Relaxed structures from a DFT study of P substituting for Al at the Σ5 (310)[001] symmetric tilt grain boundary in CsCl-type NiAl

They can include metastable forms and reference structures, such as a clean host or a free molecule. Learned potentials proposed many of the starting structures, and made any amorphous part.

A slab (Al83Ni84P, net moment 1.6 μB), relaxed in r2SCAN with the first 24 atoms held:
168
Lattice="8.5913 0 0 0 9.056 0 0 0 38.56" pbc="T T F"
Al 1.433 8.987 15.665
Al 4.297 8.987 15.665
Al 7.16 8.987 15.665
Al 1.433 2.622 16.239
Al 4.297 2.622 16.239
Al 7.16 2.622 16.239
Ni 0.001 7.125 16.329
Ni 2.865 7.125 16.329
Ni 5.728 7.125 16.329
Ni 0.001 0.925 17.533
Ni 2.865 0.925 17.533
Ni 5.728 0.925 17.533
Al 1.433 5.325 17.505
Al 4.297 5.325 17.505
Al 7.16 5.325 17.505
Ni 0.001 7.131 18.692
Ni 2.865 7.131 18.692
Ni 5.728 7.131 18.692
Al 1.433 2.632 18.786
Al 4.297 2.632 18.786
Al 7.16 2.632 18.786
Al 1.433 8.985 19.389
Al 4.297 8.985 19.389
Al 7.16 8.985 19.389
Al 4.345 8.848 6.532
Al 7.117 8.847 6.532
Ni 0.004 4.56 6.644
Ni 2.864 4.562 6.644
P 1.432 8.775 6.604
Ni 5.73 4.548 6.656
Al 1.434 2.741 7.256
Al 4.285 2.705 7.255
Al 7.174 2.705 7.255
Ni 5.729 7.127 7.395
Ni 0.037 7.189 7.388
Ni 2.831 7.191 7.386
Ni 0.057 0.833 8.079
Ni 2.811 0.832 8.076
Ni 5.731 0.885 8.188
Al 1.434 5.373 8.338
Al 4.284 5.381 8.328
Al 7.175 5.38 8.328
Ni 0.008 3.507 9.214
Ni 2.861 3.507 9.214
Ni 5.73 3.501 9.193
Al 1.434 8.069 9.194
Al 4.301 8.067 9.176
Al 7.159 8.067 9.176
Al 1.434 1.691 10.028
Al 4.281 1.691 10.016
Al 7.179 1.692 10.017
Ni 5.729 6.268 10.139
Ni 0.003 6.276 10.163
Ni 2.864 6.276 10.162
Al 1.434 4.429 10.992
Al 4.3 4.433 10.983
Al 7.159 4.432 10.983
Ni 8.59 8.95 10.996
Ni 2.869 8.95 10.996
Ni 5.729 8.967 10.994
Ni 2.87 2.599 11.848
Ni 5.729 2.597 11.839
Ni 8.589 2.599 11.849
Al 1.434 7.177 11.947
Al 4.308 7.177 11.937
Al 7.151 7.177 11.937
Al 1.433 0.808 12.779
Al 4.297 0.804 12.778
Al 7.161 0.804 12.778
Ni 5.729 5.347 12.799
Ni -0.001 5.356 12.79
Ni 2.867 5.356 12.79
Al 1.434 3.538 13.664
Al 4.297 3.538 13.664
Al 7.162 3.538 13.664
Ni 0.001 8.094 13.773
Ni 2.867 8.094 13.773
Ni 5.729 8.098 13.78
Ni 0 1.691 14.536
Ni 2.867 1.691 14.536
Ni 5.729 1.693 14.533
Al 1.433 6.257 14.606
Al 4.298 6.257 14.604
Al 7.16 6.257 14.604
Ni 0.002 4.487 15.504
Ni 2.864 4.487 15.505
Ni 5.729 4.483 15.502
Ni 0.002 4.507 19.497
Ni 2.866 4.507 19.497
Ni 5.729 4.506 19.501
Al 1.433 6.27 20.427
Al 4.297 6.27 20.428
Al 7.161 6.27 20.427
Ni 0.001 1.699 20.487
Ni 2.865 1.699 20.488
Ni 5.729 1.699 20.488
Al 1.434 3.563 21.345
Al 4.297 3.563 21.346
Al 7.162 3.563 21.346
Ni 0.002 8.091 21.275
Ni 2.865 8.091 21.275
Ni 5.729 8.091 21.274
Ni 0.003 5.371 22.235
Ni 2.866 5.371 22.235
Ni 5.73 5.37 22.235
Al 1.433 0.814 22.254
Al 4.297 0.814 22.254
Al 7.161 0.814 22.254
Ni 0.003 2.645 23.149
Ni 2.866 2.645 23.149
Ni 5.73 2.644 23.148
Al 1.434 7.181 23.131
Al 4.298 7.18 23.13
Al 7.162 7.18 23.13
Al 1.435 4.463 24.049
Al 4.298 4.463 24.048
Al 7.162 4.463 24.048
Ni 0.003 8.975 24.059
Ni 2.867 8.975 24.059
Ni 5.73 8.975 24.059
Al 1.435 1.743 24.945
Al 4.299 1.743 24.945
Al 7.162 1.743 24.945
Ni 0.003 6.265 24.962
Ni 2.867 6.265 24.961
Ni 5.731 6.265 24.961
Ni 0.003 3.556 25.851
Ni 2.867 3.556 25.851
Ni 5.731 3.556 25.851
Al 1.435 8.072 25.861
Al 4.299 8.072 25.861
Al 7.163 8.072 25.861
Ni 0.004 0.859 26.746
Ni 2.867 0.859 26.746
Ni 5.731 0.859 26.746
Al 1.435 5.347 26.796
Al 4.299 5.347 26.796
Al 7.163 5.347 26.796
Al 1.436 2.677 27.666
Al 4.3 2.677 27.666
Al 7.163 2.677 27.666
Ni 0.004 7.143 27.661
Ni 2.868 7.143 27.661
Ni 5.732 7.143 27.66
Al 1.436 8.982 28.52
Al 4.3 8.982 28.52
Al 7.164 8.982 28.52
Ni 0.004 4.466 28.675
Ni 2.868 4.466 28.675
Ni 5.732 4.466 28.676
Ni 0.004 1.724 29.398
Ni 2.868 1.724 29.398
Ni 5.731 1.724 29.398
Al 1.436 6.288 29.569
Al 4.3 6.288 29.569
Al 7.163 6.288 29.569
Ni 0.004 8.128 30.229
Ni 2.868 8.128 30.229
Ni 5.732 8.128 30.229
Al 1.436 3.506 30.442
Al 4.3 3.506 30.442
Al 7.164 3.506 30.442
Al 1.436 0.706 31.291
Al 4.3 0.706 31.291
Al 7.164 0.706 31.291
Ni 0.004 2.457 32.028
Ni 2.868 2.457 32.028
Ni 5.732 2.456 32.028

A slab (Al83Ni84P, net moment 0.7 μB), relaxed in r2SCAN with the first 24 atoms held:
168
Lattice="8.5913 0 0 0 9.056 0 0 0 38.56" pbc="T T F"
Al 1.433 8.987 15.665
Al 4.297 8.987 15.665
Al 7.16 8.987 15.665
Al 1.433 2.622 16.239
Al 4.297 2.622 16.239
Al 7.16 2.622 16.239
Ni 0.001 7.125 16.329
Ni 2.865 7.125 16.329
Ni 5.728 7.125 16.329
Ni 0.001 0.925 17.533
Ni 2.865 0.925 17.533
Ni 5.728 0.925 17.533
Al 1.433 5.325 17.505
Al 4.297 5.325 17.505
Al 7.16 5.325 17.505
Ni 0.001 7.131 18.692
Ni 2.865 7.131 18.692
Ni 5.728 7.131 18.692
Al 1.433 2.632 18.786
Al 4.297 2.632 18.786
Al 7.16 2.632 18.786
Al 1.433 8.985 19.389
Al 4.297 8.985 19.389
Al 7.16 8.985 19.389
Al 1.434 8.825 6.5
Al 4.298 8.825 6.5
Al 7.162 8.825 6.5
Ni 0.002 4.574 6.643
Ni 2.865 4.574 6.643
Ni 5.729 4.574 6.643
Al 1.434 2.725 7.248
Al 4.297 2.725 7.248
Al 7.161 2.725 7.248
Ni 0.002 7.135 7.399
Ni 2.866 7.136 7.399
Ni 5.73 7.135 7.399
Ni 0.002 0.877 8.125
Ni 2.866 0.877 8.125
Ni 5.73 0.877 8.125
Al 1.434 5.374 8.339
Al 4.297 5.374 8.339
Al 7.161 5.374 8.339
Ni 0.002 3.506 9.209
Ni 2.866 3.506 9.209
Ni 5.729 3.506 9.209
Al 1.434 8.079 9.167
Al 4.298 8.079 9.167
Al 7.162 8.079 9.167
Al 1.434 1.692 10.019
Al 4.298 1.692 10.019
Al 7.162 1.692 10.019
Ni 0.002 6.283 10.15
Ni 2.866 6.283 10.15
Ni 5.729 6.283 10.15
Al 1.434 4.436 10.986
Al 4.298 4.436 10.986
Al 7.161 4.436 10.986
Ni 0.002 8.957 10.995
Ni 2.866 8.957 10.995
Ni 5.729 8.957 10.995
Ni 0.002 2.598 11.845
Ni 2.866 2.598 11.844
Ni 5.73 2.599 11.845
Al 1.434 7.179 11.937
Al 4.297 7.179 11.936
Al 7.161 7.179 11.937
Al 1.433 0.805 12.777
Al 4.297 0.805 12.777
Al 7.161 0.805 12.777
Ni 0.002 5.354 12.795
Ni 2.865 5.354 12.795
Ni 5.729 5.354 12.795
Al 1.434 3.539 13.664
Al 4.297 3.539 13.663
Al 7.161 3.539 13.663
Ni 0.002 8.096 13.777
Ni 2.866 8.096 13.777
Ni 5.729 8.096 13.777
Ni 0.002 1.692 14.533
Ni 2.865 1.693 14.532
Ni 5.729 1.693 14.532
Al 1.433 6.258 14.605
Al 4.297 6.258 14.604
Al 7.161 6.258 14.605
Ni 0.001 4.486 15.505
Ni 2.866 4.486 15.504
Ni 5.729 4.486 15.503
Ni 0.002 4.507 19.498
Ni 2.865 4.507 19.498
Ni 5.729 4.508 19.496
Al 1.434 6.271 20.427
Al 4.297 6.271 20.426
Al 7.161 6.271 20.426
Ni 0.001 1.699 20.489
Ni 2.865 1.699 20.49
Ni 5.729 1.697 20.488
Al 1.434 3.563 21.345
Al 4.298 3.564 21.343
Al 7.161 3.564 21.343
Ni 0.002 8.089 21.276
Ni 2.865 8.09 21.276
Ni 5.729 8.09 21.279
Ni 0.001 5.374 22.233
Ni 2.868 5.373 22.233
Ni 5.73 5.372 22.228
Al 1.433 0.812 22.255
Al 4.298 0.813 22.256
Al 7.161 0.813 22.256
Ni 2.87 2.646 23.145
Ni 5.73 2.647 23.148
Ni 8.59 2.646 23.145
Al 1.434 7.18 23.135
Al 4.298 7.179 23.135
Al 7.161 7.179 23.135
Al 1.435 4.469 24.042
Al 4.303 4.469 24.046
Al 7.157 4.469 24.046
Ni 0.001 8.972 24.066
Ni 2.869 8.972 24.065
Ni 5.731 8.972 24.061
Al 1.435 1.741 24.931
Al 4.304 1.746 24.945
Al 7.158 1.746 24.946
Ni 0.001 6.264 24.972
Ni 2.87 6.264 24.971
Ni 5.731 6.267 24.97
Ni 2.873 3.563 25.828
Ni 8.589 3.564 25.828
Ni 5.731 3.573 25.865
Al 1.435 8.07 25.866
Al 4.302 8.071 25.87
Al 7.16 8.071 25.87
Ni 0.002 0.861 26.743
Ni 2.869 0.861 26.742
Ni 5.731 0.857 26.746
Al 1.436 5.349 26.804
Al 4.285 5.349 26.815
Al 7.178 5.349 26.814
Al 1.436 2.673 27.591
Al 4.293 2.685 27.662
Al 7.17 2.685 27.662
Ni 0.004 7.148 27.669
Ni 2.868 7.149 27.668
Ni 5.732 7.143 27.684
Al 1.436 8.98 28.523
Al 4.294 9.001 28.529
Al 7.169 9 28.529
Ni 5.732 4.48 28.657
Ni 0.085 4.446 28.765
Ni 2.79 4.445 28.767
Ni 5.732 1.737 29.384
Ni 0.066 1.772 29.373
Ni 2.807 1.772 29.374
Al 1.437 6.33 29.585
Al 4.304 6.299 29.582
Al 7.16 6.299 29.582
Ni 2.88 8.136 30.241
Ni 8.585 8.136 30.24
P 1.435 3.384 30.32
Ni 5.731 8.174 30.253
Al 4.344 3.524 30.424
Al 7.122 3.524 30.423
Al 4.261 0.779 31.285
Al 7.204 0.778 31.285
Al 1.437 0.627 31.361
Ni 0.125 2.56 31.889
Ni 2.747 2.561 31.888
Ni 5.733 2.489 32.025
